Relaxed surfaces of VNi2Pb (P4/nmm)

Miller indices refer to the conventional cell with roughly a = 3.5 Å, c = 10.2 Å. A slab's termination, or an adsorbate's site, needn't be the most stable one. Unless it was free, the lattice is the bulk crystal's, which may come from another functional.

A (001) slab (4 Ni, 2 Pb and 2 V atoms), relaxed in RPBE:
8
Lattice="3.5423 0 0 0 3.5423 0 0 0 22.4629" pbc="T T F"
Pb 1.771 0 7.232
Ni 0 0 9.383
Ni 1.771 1.771 9.383
V 0 1.771 11.134
V 1.771 0 11.329
Ni 0 0 13.08
Ni 1.771 1.771 13.08
Pb 0 1.771 15.231

A (001) slab with H added as an adsorbate (1 H, 16 Ni, 8 Pb and 8 V atoms), relaxed in RPBE with the first 16 atoms held:
33
Lattice="7.0845 0 0 0 7.0845 0 0 0 22.4629" pbc="T T F"
Pb 1.771 0 5.982
Pb 5.313 0 5.982
Pb 1.771 3.542 5.982
Pb 5.313 3.542 5.982
Ni 0 0 8.133
Ni 3.542 0 8.133
Ni 1.771 1.771 8.133
Ni 5.313 1.771 8.133
Ni 0 3.542 8.133
Ni 3.542 3.542 8.133
Ni 1.771 5.313 8.133
Ni 5.313 5.313 8.133
V 0 1.771 9.884
V 3.542 1.771 9.884
V 0 5.313 9.884
V 3.542 5.313 9.884
V 1.771 0 10.093
V 5.313 0 10.101
V 1.771 3.542 10.101
V 5.313 3.542 10.114
Ni 3.56 0 11.882
Ni 7.066 0 11.882
Ni 1.771 1.789 11.882
Ni 5.313 1.77 11.856
Ni 0.001 3.542 11.856
Ni 3.541 3.542 11.856
Ni 1.771 5.295 11.882
Ni 5.313 5.314 11.856
H 1.771 0 12.146
Pb 3.575 1.804 14.04
Pb 7.052 1.804 14.04
Pb 3.575 5.281 14.04
Pb 7.052 5.281 14.04

A (001) slab with OH added as an adsorbate (1 H, 16 Ni, 1 O, 8 Pb and 8 V atoms), relaxed in RPBE with the first 16 atoms held:
34
Lattice="7.0845 0 0 0 7.0845 0 0 0 22.4629" pbc="T T F"
Pb 1.771 0 5.982
Pb 5.313 0 5.982
Pb 1.771 3.542 5.982
Pb 5.313 3.542 5.982
Ni 0 0 8.133
Ni 3.542 0 8.133
Ni 1.771 1.771 8.133
Ni 5.313 1.771 8.133
Ni 0 3.542 8.133
Ni 3.542 3.542 8.133
Ni 1.771 5.313 8.133
Ni 5.313 5.313 8.133
V 0 1.771 9.884
V 3.542 1.771 9.884
V 0 5.313 9.884
V 3.542 5.313 9.884
V 1.762 0 10.078
V 5.322 0 10.079
V 1.788 3.542 10.061
V 5.295 3.542 10.062
Ni 0.002 0 11.835
Ni 3.542 0 11.842
Ni 1.778 1.771 11.837
Ni 5.312 1.772 11.844
Ni 0 3.542 11.776
Ni 3.54 3.542 11.828
Ni 1.778 5.314 11.837
Ni 5.312 5.312 11.844
Pb 0.013 1.748 14.019
Pb 3.553 1.78 13.995
Pb 0.013 5.336 14.019
Pb 3.553 5.304 13.995
O 6.891 0 15.708
H 0.544 0 16.345

A (001) slab with OH added as an adsorbate (1 H, 16 Ni, 1 O, 8 Pb and 8 V atoms), relaxed in RPBE with the first 16 atoms held:
34
Lattice="7.0845 0 0 0 7.0845 0 0 0 22.4629" pbc="T T F"
Pb 1.771 0 5.982
Pb 5.313 0 5.982
Pb 1.771 3.542 5.982
Pb 5.313 3.542 5.982
Ni 0 0 8.133
Ni 3.542 0 8.133
Ni 1.771 1.771 8.133
Ni 5.313 1.771 8.133
Ni 0 3.542 8.133
Ni 3.542 3.542 8.133
Ni 1.771 5.313 8.133
Ni 5.313 5.313 8.133
V 0 1.771 9.884
V 3.542 1.771 9.884
V 0 5.313 9.884
V 3.542 5.313 9.884
V 5.309 0.003 10.067
V 1.768 3.546 10.067
V 5.318 3.538 10.075
V 1.774 7.081 10.06
Ni 1.794 1.773 11.819
Ni 5.306 1.769 11.84
Ni 0.002 3.55 11.84
Ni 3.543 3.552 11.837
Ni 1.778 5.314 11.827
Ni 5.304 5.313 11.837
Ni 3.541 7.077 11.827
Ni 7.082 7.061 11.819
Pb 0.045 1.727 13.941
Pb 3.594 1.783 14.009
Pb 3.53 5.325 13.981
Pb 7.073 5.262 14.009
O 6.449 2.407 15.948
H 6.926 1.93 16.65

A (001) slab with OH added as an adsorbate (1 H, 16 Ni, 1 O, 8 Pb and 8 V atoms), relaxed in RPBE with the first 16 atoms held:
34
Lattice="7.0845 0 0 0 7.0845 0 0 0 22.4629" pbc="T T F"
Pb 1.771 0 5.982
Pb 5.313 0 5.982
Pb 1.771 3.542 5.982
Pb 5.313 3.542 5.982
Ni 0 0 8.133
Ni 3.542 0 8.133
Ni 1.771 1.771 8.133
Ni 5.313 1.771 8.133
Ni 0 3.542 8.133
Ni 3.542 3.542 8.133
Ni 1.771 5.313 8.133
Ni 5.313 5.313 8.133
V 0 1.771 9.884
V 3.542 1.771 9.884
V 0 5.313 9.884
V 3.542 5.313 9.884
V 1.771 0 10.063
V 5.314 0 10.063
V 1.771 3.542 10.063
V 5.314 3.542 10.063
Ni 1.79 1.771 11.822
Ni 5.294 1.771 11.822
Ni 0 3.561 11.822
Ni 3.542 3.551 11.831
Ni 1.78 5.313 11.831
Ni 5.304 5.313 11.831
Ni 0 7.065 11.822
Ni 3.542 7.076 11.831
Pb 0 1.771 13.958
Pb 3.542 1.771 14.004
Pb 0 5.313 14.004
Pb 3.542 5.313 13.982
O 0 1.771 16.114
H 0 1.771 17.079
